Relaxed crystal structures

Pb4AlSb3O13 (R3m), relaxed in r2SCAN:
{"group": "R3m", "cell": {"a": 7.414, "c": 17.836}, "sites": [["Pb", "3a", 0, 0, 0], ["Pb", "9b", 0.1634, 0.8366, 0.8366], ["Al", "3a", 0, 0, 0.5015], ["Sb", "9b", 0.1662, 0.8338, 0.3359], ["O", "3a", 0, 0, 0.1271], ["O", "9b", 0.1265, 0.8735, 0.4416], ["O", "9b", 0.1323, 0.8677, 0.694], ["O", "9b", 0.203, 0.797, 0.9786], ["O", "9b", 0.2048, 0.7952, 0.2293]]}

CdSb2O6 (P-31m), relaxed in r2SCAN:
{"group": "P-31m", "cell": {"a": 5.261, "c": 4.826}, "sites": [["Cd", "1a", 0, 0, 0], ["Sb", "2d", "1/3", "2/3", 0.5], ["O", "6k", 0.3658, 0, 0.2763]]}

TlSn4SbO12 (P21212), relaxed in r2SCAN:
{"group": "P2_12_12", "cell": {"a": 5.299, "b": 14.254, "c": 5.791}, "sites": [["Tl", "2a", 0, 0, 0.9296], ["Sb", "2b", 0, 0.5, 0.4137], ["Sn", "4c", 0.0089, 0.1673, 0.4132], ["Sn", "4c", 0.5036, 0.1686, 0.0851], ["O", "4c", 0.1861, 0.097, 0.1517], ["O", "4c", 0.6746, 0.0862, 0.3593], ["O", "4c", 0.6477, 0.0802, 0.8412], ["O", "4c", 0.1903, 0.0759, 0.6256], ["O", "4c", 0.8322, 0.2399, 0.1404], ["O", "4c", 0.3392, 0.2463, 0.36]]}

CdSn9Sb2O24 (P2), relaxed in r2SCAN:
{"group": "P2", "cell": {"a": 4.737, "b": 17.232, "c": 5.259, "beta": 89.33}, "sites": [["Cd", "1a", 0, 0.0557, 0], ["Sn", "1a", 0, 0.3838, 0], ["Sn", "1a", 0, 0.716, 0], ["Sb", "1b", 0, 0.9429, 0.5], ["Sn", "1b", 0, 0.2734, 0.5], ["Sn", "1b", 0, 0.6063, 0.5], ["Sn", "1c", 0.5, 0.2173, 0], ["Sn", "1c", 0.5, 0.5494, 0], ["Sn", "1c", 0.5, 0.8824, 0], ["Sb", "1d", 0.5, 0.1077, 0.5], ["Sn", "1d", 0.5, 0.4402, 0.5], ["Sn", "1d", 0.5, 0.7736, 0.5], ["O", "2e", 0.294, 0.1299, 0.1945], ["O", "2e", 0.2703, 0.4589, 0.1723], ["O", "2e", 0.2774, 0.79, 0.17], ["O", "2e", 0.7569, 0.0286, 0.3581], ["O", "2e", 0.7698, 0.364, 0.3297], ["O", "2e", 0.7715, 0.6976, 0.3303], ["O", "2e", 0.2298, 0.2934, 0.1698], ["O", "2e", 0.2288, 0.6251, 0.1702], ["O", "2e", 0.2262, 0.9517, 0.1862], ["O", "2e", 0.7376, 0.1966, 0.3285], ["O", "2e", 0.7296, 0.5309, 0.328], ["O", "2e", 0.7408, 0.8653, 0.3324]]}

TlGeSbO6 (P312), relaxed in r2SCAN:
{"group": "P312", "cell": {"a": 5.114, "c": 4.734}, "sites": [["Tl", "1a", 0, 0, 0], ["Ge", "1d", "1/3", "2/3", 0.5], ["Sb", "1f", "2/3", "1/3", 0.5], ["O", "6l", 0.3602, 0.988, 0.2772]]}

TlSbSiO6 (P-31c), relaxed in r2SCAN:
{"group": "P-31c", "cell": {"a": 5.005, "c": 9.4}, "sites": [["Tl", "2b", 0, 0, 0], ["Si", "2c", "1/3", "2/3", 0.25], ["Sb", "2d", "2/3", "1/3", 0.25], ["O", "12i", 0.3567, 0.9731, 0.1416]]}
